Relaxed structures from a DFT study of B on Si's site at the Lomer edge dislocation in Si (Fd-3m)

They can include metastable forms and reference structures, such as a clean host or a free molecule. Learned potentials proposed many of the starting structures, and made any amorphous part.

The defect in the dipole's cell (BSi559, net moment 0.6 μB), relaxed in r2SCAN:
560
Lattice="19.118 -19.3038 -1.9265 19.1181 19.3038 1.9234 0 0 15.3992" pbc="T T T"
Si 19.194 -17.248 -0.002
Si 21.211 -15.865 -0.002
Si 17.382 -15.843 -0.003
Si 15.89 -11.681 -0.003
Si 19.623 -11.739 -0.003
Si 23.467 -11.73 -0.003
Si 12.099 -11.6 -0.03
Si 25.447 -10.364 -0.002
Si 14.026 -10.322 -0.015
Si 17.778 -10.318 -0.002
Si 21.547 -10.344 -0.003
Si 8.27 -6.475 -0.001
Si 12.11 -6.475 -0.002
Si 15.819 -6.313 -0.002
Si 19.529 -6.19 -0.003
Si 23.399 -6.159 -0.003
Si 27.353 -6.027 -0.002
Si 31.274 -6.029 -0.002
Si 10.191 -5.238 0
Si 6.489 -5.024 0
Si 13.894 -5.023 -0.001
Si 17.575 -4.816 -0.002
Si 21.396 -4.801 -0.003
Si 25.291 -4.73 -0.003
Si 33.336 -4.733 -0.003
Si 29.314 -4.562 -0.003
Si 8.999 -1.243 0
Si 11.381 -1.243 0
Si 5.407 -0.764 0
Si 14.974 -0.763 -0.002
Si 1.536 -0.708 0
Si 18.849 -0.707 -0.002
Si 22.731 -0.66 -0.004
Si 35.897 -0.662 -0.004
Si 26.685 -0.511 -0.017
Si 31.947 -0.513 -0.017
Si 29.318 4.018 1.831
Si 18.846 -18.592 1.923
Si 17.576 -14.486 1.922
Si 21.392 -14.494 1.923
Si 19.527 -13.106 1.923
Si 23.393 -13.132 1.923
Si 15.822 -12.994 1.922
Si 10.191 -9.02 1.921
Si 14.035 -9.031 1.913
Si 17.78 -8.982 1.922
Si 21.55 -8.951 1.922
Si 25.449 -8.928 1.922
Si 29.313 -8.921 1.923
Si 8.262 -7.752 1.923
Si 12.123 -7.752 1.923
Si 15.881 -7.635 1.919
Si 19.625 -7.558 1.923
Si 23.469 -7.563 1.922
Si 27.376 -7.476 1.922
Si 10.19 -3.994 1.925
Si 6.58 -3.722 1.925
Si 13.799 -3.722 1.924
Si 17.383 -3.46 1.923
Si 21.217 -3.429 1.921
Si 25.173 -3.325 1.917
Si 33.455 -3.328 1.918
Si 29.316 -3.095 1.92
Si 8.502 -2.477 1.925
Si 11.878 -2.478 1.925
Si 4.984 -2.098 1.925
Si 15.398 -2.097 1.924
Si 19.197 -2.051 1.924
Si 23.062 -2.013 1.921
Si 35.566 -2.015 1.921
Si 27.068 -1.869 1.911
Si 31.563 -1.871 1.911
Si 7.936 1.898 1.924
Si 12.447 1.897 1.924
Si 3.935 2.024 1.925
Si 16.451 2.023 1.924
Si 20.314 2.054 1.923
Si 24.12 2.102 1.921
Si 34.511 2.103 1.92
Si 27.644 2.482 1.91
Si 30.99 2.483 1.911
Si 10.191 3.114 1.924
Si 6.041 3.346 1.924
Si 14.343 3.344 1.925
Si 18.296 3.436 1.924
Si 22.131 3.459 1.924
Si 25.721 3.727 1.914
Si 32.914 3.726 1.912
Si 8.256 7.488 1.924
Si 12.131 7.487 1.924
Si 16.038 7.571 1.924
Si 19.883 7.561 1.923
Si 23.616 7.621 1.922
Si 27.404 7.704 1.894
Si 10.193 8.931 1.924
Si 14.058 8.937 1.924
Si 17.958 8.956 1.924
Si 21.728 8.984 1.924
Si 25.481 8.982 1.909
Si 29.313 9.004 1.92
Si 23.681 12.99 1.924
Si 16.109 13.141 1.925
Si 19.974 13.11 1.924
Si 18.111 14.5 1.924
Si 21.928 14.486 1.925
Si 19.196 -17.248 3.848
Si 21.212 -15.865 3.848
Si 17.386 -15.842 3.848
Si 15.891 -11.683 3.848
Si 19.626 -11.738 3.848
Si 23.468 -11.729 3.848
Si 12.118 -11.571 3.848
Si 25.448 -10.363 3.848
Si 10.195 -10.295 3.849
Si 14.042 -10.303 3.849
Si 17.78 -10.319 3.848
Si 21.549 -10.342 3.848
Si 8.27 -6.478 3.849
Si 12.11 -6.478 3.849
Si 15.814 -6.322 3.848
Si 19.529 -6.19 3.847
Si 23.4 -6.157 3.845
Si 27.353 -6.026 3.846
Si 31.274 -6.027 3.846
Si 10.191 -5.242 3.849
Si 6.489 -5.025 3.85
Si 13.893 -5.025 3.849
Si 17.57 -4.822 3.847
Si 21.395 -4.8 3.847
Si 25.293 -4.727 3.843
Si 33.334 -4.729 3.844
Si 29.314 -4.56 3.845
Si 8.999 -1.243 3.849
Si 11.381 -1.243 3.85
Si 5.408 -0.764 3.85
Si 14.973 -0.764 3.848
Si 1.538 -0.708 3.85
Si 18.847 -0.707 3.848
Si 22.727 -0.661 3.846
Si 35.9 -0.663 3.846
Si 26.673 -0.533 3.845
Si 31.958 -0.535 3.846
Si 7.542 0.547 3.849
Si 12.839 0.546 3.849
Si 3.601 0.67 3.85
Si 16.784 0.669 3.849
Si 20.662 0.711 3.848
Si 24.539 0.771 3.847
Si 34.093 0.771 3.845
Si 28.128 1.258 3.841
Si 30.506 1.257 3.842
Si 10.192 4.576 3.849
Si 6.168 4.744 3.849
Si 14.218 4.742 3.85
Si 18.113 4.808 3.849
Si 21.932 4.815 3.848
Si 25.615 5.02 3.843
Si 33.014 5.021 3.841
Si 29.314 5.215 3.808
Si 8.23 6.04 3.849
Si 12.155 6.039 3.849
Si 16.111 6.169 3.85
Si 19.98 6.195 3.849
Si 23.688 6.308 3.847
Si 27.406 6.465 3.842
Si 31.226 6.465 3.842
Si 17.956 10.348 3.849
Si 21.725 10.319 3.849
Si 25.466 10.272 3.837
Si 14.058 10.373 3.849
Si 16.038 11.737 3.849
Si 19.88 11.742 3.849
Si 23.623 11.668 3.844
Si 12.131 11.827 3.849
Si 18.288 15.872 3.849
Si 20.307 17.251 3.849
Si 22.117 15.842 3.85
Si 18.847 -18.592 5.773
Si 17.576 -14.487 5.774
Si 21.392 -14.494 5.773
Si 19.527 -13.106 5.773
Si 23.393 -13.132 5.773
Si 15.822 -12.994 5.773
Si 10.191 -9.02 5.777
Si 14.035 -9.031 5.784
Si 17.78 -8.982 5.772
Si 21.551 -8.949 5.773
Si 25.45 -8.927 5.773
Si 29.312 -8.92 5.773
Si 8.262 -7.752 5.776
Si 12.123 -7.752 5.776
Si 15.881 -7.634 5.778
Si 19.625 -7.558 5.772
Si 23.47 -7.56 5.772
Si 27.376 -7.474 5.773
Si 10.19 -3.994 5.773
Si 6.58 -3.723 5.774
Si 13.799 -3.722 5.773
Si 17.382 -3.46 5.771
Si 21.216 -3.429 5.772
Si 25.168 -3.332 5.771
Si 33.46 -3.336 5.772
Si 29.317 -3.102 5.772
Si 8.502 -2.478 5.774
Si 11.878 -2.478 5.774
Si 4.984 -2.098 5.775
Si 15.397 -2.097 5.773
Si 19.196 -2.052 5.772
Si 23.061 -2.014 5.772
Si 35.567 -2.016 5.772
Si 27.063 -1.883 5.772
Si 31.567 -1.885 5.772
Si 7.936 1.897 5.774
Si 12.446 1.897 5.774
Si 3.936 2.023 5.774
Si 16.449 2.022 5.774
Si 20.311 2.054 5.773
Si 24.113 2.1 5.773
Si 34.517 2.101 5.771
Si 27.632 2.48 5.77
Si 31.002 2.48 5.771
Si 10.191 3.114 5.774
Si 6.041 3.346 5.774
Si 14.342 3.344 5.775
Si 18.294 3.437 5.774
Si 22.126 3.459 5.774
Si 25.712 3.726 5.773
Si 32.922 3.727 5.771
Si 29.317 4 5.773
Si 8.257 7.489 5.774
Si 12.13 7.487 5.774
Si 16.037 7.572 5.775
Si 19.88 7.563 5.774
Si 23.615 7.619 5.773
Si 27.387 7.733 5.772
Si 10.193 8.932 5.774
Si 14.057 8.938 5.774
Si 17.956 8.958 5.775
Si 21.727 8.983 5.774
Si 25.466 9.001 5.773
Si 23.687 12.98 5.773
Si 16.108 13.143 5.772
Si 19.975 13.11 5.774
Si 18.111 14.501 5.773
Si 21.933 14.479 5.773
Si 19.194 -17.248 7.698
Si 21.211 -15.865 7.698
Si 17.382 -15.843 7.698
Si 15.89 -11.681 7.699
Si 19.624 -11.739 7.698
Si 23.467 -11.729 7.698
Si 12.099 -11.6 7.726
Si 25.447 -10.364 7.697
Si 14.026 -10.322 7.712
Si 17.778 -10.318 7.697
Si 21.548 -10.343 7.697
Si 8.27 -6.475 7.7
Si 12.11 -6.475 7.7
Si 15.819 -6.313 7.698
Si 19.53 -6.19 7.697
Si 23.401 -6.157 7.699
Si 27.354 -6.026 7.698
Si 31.274 -6.027 7.699
Si 10.191 -5.239 7.699
Si 6.488 -5.023 7.7
Si 13.894 -5.023 7.699
Si 17.575 -4.815 7.697
Si 21.396 -4.8 7.697
Si 25.293 -4.726 7.7
Si 33.334 -4.729 7.701
Si 29.314 -4.56 7.7
Si 8.999 -1.244 7.699
Si 11.381 -1.244 7.699
Si 5.408 -0.764 7.699
Si 14.972 -0.764 7.698
Si 1.538 -0.709 7.699
Si 18.846 -0.708 7.697
Si 22.727 -0.661 7.698
Si 35.9 -0.663 7.697
Si 26.673 -0.533 7.699
Si 31.958 -0.535 7.699
Si 7.542 0.547 7.699
Si 12.838 0.546 7.699
Si 3.601 0.67 7.699
Si 16.783 0.669 7.699
Si 20.662 0.711 7.698
Si 24.539 0.771 7.699
Si 34.093 0.771 7.698
Si 28.128 1.258 7.699
Si 30.506 1.257 7.7
Si 10.192 4.576 7.699
Si 6.168 4.744 7.699
Si 14.217 4.742 7.699
Si 18.113 4.808 7.699
Si 21.932 4.815 7.7
Si 25.614 5.02 7.702
Si 33.014 5.021 7.701
Si 29.314 5.215 7.737
Si 8.23 6.04 7.699
Si 12.155 6.039 7.699
Si 16.11 6.169 7.699
Si 19.98 6.194 7.7
Si 23.688 6.308 7.699
Si 27.406 6.465 7.703
Si 31.225 6.465 7.702
Si 21.724 10.32 7.698
Si 25.466 10.273 7.708
Si 14.057 10.375 7.699
Si 17.954 10.351 7.7
Si 16.036 11.741 7.699
Si 19.879 11.743 7.699
Si 23.623 11.669 7.703
Si 12.131 11.829 7.699
Si 22.117 15.841 7.697
Si 18.289 15.871 7.699
Si 20.308 17.25 7.697
Si 18.842 -18.592 9.624
Si 17.57 -14.488 9.624
Si 21.39 -14.494 9.623
Si 19.524 -13.108 9.623
Si 23.392 -13.133 9.622
Si 15.82 -12.992 9.622
Si 10.19 -9.021 9.627
Si 14.041 -9.02 9.624
Si 17.781 -8.982 9.622
Si 21.551 -8.951 9.622
Si 25.45 -8.928 9.622
Si 29.312 -8.921 9.622
Si 8.262 -7.75 9.625
Si 12.122 -7.751 9.625
Si 15.887 -7.627 9.623
Si 19.626 -7.558 9.622
Si 23.469 -7.563 9.622
Si 27.376 -7.476 9.623
Si 10.19 -3.992 9.624
Si 6.58 -3.721 9.625
Si 13.799 -3.721 9.624
Si 17.384 -3.458 9.622
Si 21.217 -3.429 9.622
Si 25.173 -3.325 9.627
Si 33.455 -3.328 9.628
Si 29.316 -3.095 9.625
Si 8.502 -2.476 9.624
Si 11.878 -2.476 9.625
Si 4.983 -2.097 9.625
Si 15.398 -2.096 9.623
Si 19.198 -2.05 9.624
Si 23.062 -2.013 9.624
Si 35.566 -2.015 9.624
Si 27.068 -1.869 9.634
Si 31.563 -1.87 9.634
Si 7.936 1.897 9.624
Si 12.447 1.897 9.624
Si 3.935 2.023 9.624
Si 16.451 2.022 9.624
Si 20.314 2.054 9.623
Si 24.119 2.102 9.625
Si 34.511 2.103 9.623
Si 27.643 2.483 9.631
Si 30.99 2.483 9.631
Si 10.191 3.114 9.624
Si 6.041 3.346 9.624
Si 14.343 3.344 9.624
Si 18.295 3.436 9.624
Si 22.13 3.459 9.625
Si 25.721 3.727 9.631
Si 32.914 3.727 9.63
Si 8.256 7.488 9.624
Si 12.13 7.487 9.624
Si 16.038 7.572 9.624
Si 19.882 7.562 9.625
Si 23.615 7.621 9.624
Si 10.193 8.932 9.624
Si 14.058 8.938 9.624
Si 17.957 8.957 9.624
Si 21.728 8.984 9.623
Si 25.481 8.982 9.637
Si 29.313 9.003 9.625
Si 23.68 12.991 9.623
Si 16.107 13.144 9.626
Si 19.974 13.111 9.624
Si 18.11 14.501 9.624
Si 21.928 14.486 9.623
Si 29.318 4.017 9.715
Si 27.404 7.704 9.65
Si 19.174 -17.245 11.548
Si 21.2 -15.865 11.547
Si 17.354 -15.844 11.547
Si 15.893 -11.68 11.547
Si 19.625 -11.739 11.547
Si 23.468 -11.729 11.547
Si 12.123 -11.581 11.548
Si 25.447 -10.364 11.547
Si 14.041 -10.304 11.548
Si 17.781 -10.317 11.547
Si 21.549 -10.343 11.547
Si 8.27 -6.475 11.549
Si 12.109 -6.475 11.549
Si 15.818 -6.314 11.548
Si 19.529 -6.19 11.547
Si 23.399 -6.16 11.547
Si 27.353 -6.027 11.547
Si 31.274 -6.028 11.548
Si 10.19 -5.238 11.549
Si 6.488 -5.023 11.55
Si 13.893 -5.023 11.549
Si 17.574 -4.816 11.547
Si 21.395 -4.801 11.547
Si 25.291 -4.731 11.547
Si 33.336 -4.733 11.548
Si 29.314 -4.561 11.548
Si 8.999 -1.242 11.549
Si 11.381 -1.242 11.55
Si 5.407 -0.764 11.55
Si 14.974 -0.763 11.548
Si 18.849 -0.706 11.548
Si 22.731 -0.66 11.548
Si 35.897 -0.661 11.548
Si 7.541 0.547 11.549
Si 12.84 0.547 11.549
Si 3.599 0.67 11.55
Si 16.786 0.669 11.549
Si 20.667 0.711 11.548
Si 24.546 0.769 11.55
Si 34.086 0.769 11.548
Si 10.192 4.576 11.549
Si 6.167 4.744 11.549
Si 14.219 4.742 11.549
Si 18.115 4.807 11.549
Si 8.229 6.04 11.549
Si 12.155 6.038 11.549
Si 16.112 6.168 11.549
Si 19.983 6.193 11.55
Si 23.69 6.311 11.548
Si 17.955 10.349 11.549
Si 21.723 10.321 11.548
Si 25.458 10.286 11.548
Si 14.057 10.374 11.549
Si 16.037 11.738 11.549
Si 19.879 11.743 11.548
Si 23.616 11.677 11.547
Si 12.131 11.827 11.549
Si 22.116 15.844 11.549
Si 18.288 15.872 11.549
Si 20.306 17.252 11.549
Si 1.535 -0.707 11.55
Si 26.686 -0.51 11.562
Si 31.946 -0.512 11.562
Si 28.131 1.293 11.583
Si 30.504 1.293 11.584
Si 21.937 4.814 11.55
Si 25.618 5.03 11.556
Si 33.01 5.03 11.555
Si 27.458 6.413 11.574
Si 31.173 6.411 11.573
Si 29.313 5.065 11.792
Si 18.842 -18.593 13.473
Si 17.57 -14.487 13.47
Si 21.39 -14.494 13.472
Si 19.524 -13.108 13.471
Si 23.392 -13.133 13.472
Si 15.82 -12.992 13.472
Si 10.19 -9.021 13.47
Si 14.042 -9.02 13.471
Si 17.781 -8.982 13.472
Si 21.551 -8.951 13.472
Si 25.449 -8.928 13.472
Si 29.312 -8.921 13.472
Si 8.262 -7.75 13.474
Si 12.122 -7.751 13.473
Si 15.887 -7.627 13.474
Si 19.626 -7.558 13.472
Si 23.469 -7.563 13.472
Si 27.376 -7.476 13.472
Si 10.19 -3.992 13.474
Si 6.58 -3.721 13.475
Si 13.799 -3.721 13.473
Si 17.383 -3.458 13.472
Si 21.217 -3.43 13.471
Si 25.169 -3.332 13.471
Si 33.46 -3.335 13.472
Si 29.316 -3.099 13.472
Si 8.502 -2.476 13.474
Si 11.878 -2.476 13.474
Si 4.984 -2.098 13.475
Si 15.398 -2.096 13.473
Si 19.198 -2.051 13.473
Si 23.061 -2.015 13.472
Si 35.566 -2.017 13.472
Si 27.062 -1.882 13.472
Si 31.568 -1.883 13.472
Si 7.934 1.898 13.474
Si 12.449 1.897 13.474
Si 3.927 2.024 13.474
Si 16.458 2.023 13.474
Si 20.333 2.058 13.473
Si 24.16 2.106 13.472
Si 34.471 2.106 13.471
Si 27.814 2.671 13.47
Si 30.82 2.671 13.472
Si 10.191 3.114 13.474
Si 6.037 3.346 13.474
Si 14.347 3.344 13.474
Si 18.307 3.436 13.474
Si 22.159 3.458 13.474
Si 25.772 3.724 13.472
Si 32.863 3.723 13.471
B 29.318 3.97 13.473
Si 8.257 7.488 13.474
Si 12.13 7.487 13.474
Si 16.037 7.572 13.474
Si 19.88 7.562 13.474
Si 23.612 7.623 13.473
Si 27.378 7.725 13.472
Si 10.193 8.932 13.474
Si 14.057 8.938 13.474
Si 17.956 8.957 13.474
Si 21.725 8.985 13.473
Si 25.464 9.002 13.473
Si 29.313 8.997 13.472
Si 23.681 12.99 13.473
Si 16.109 13.141 13.474
Si 19.974 13.11 13.473
Si 18.111 14.5 13.474
Si 21.928 14.486 13.473
Si 29.313 5.065 15.153
Si 7.542 0.547 15.399
Si 12.839 0.546 15.399
Si 3.599 0.669 15.399
Si 16.786 0.669 15.399
Si 20.666 0.711 15.398
Si 24.546 0.769 15.396
Si 34.087 0.768 15.395
Si 28.131 1.292 15.357
Si 30.505 1.291 15.359
Si 10.192 4.576 15.399
Si 6.167 4.744 15.398
Si 14.219 4.742 15.399
Si 18.116 4.807 15.398
Si 21.938 4.814 15.396
Si 25.618 5.03 15.388
Si 33.011 5.03 15.386
Si 8.229 6.039 15.398
Si 12.155 6.038 15.399
Si 16.112 6.168 15.399
Si 19.984 6.193 15.398
Si 23.691 6.311 15.398
Si 27.459 6.414 15.37
Si 31.173 6.412 15.37
Si 17.955 10.349 15.399
Si 21.723 10.32 15.398
Si 25.458 10.285 15.396
Si 14.057 10.374 15.399
Si 16.037 11.738 15.399
Si 19.879 11.743 15.399
Si 23.616 11.677 15.399
Si 12.131 11.827 15.399
Si 22.116 15.843 15.399
Si 18.289 15.871 15.399
Si 20.307 17.251 15.398
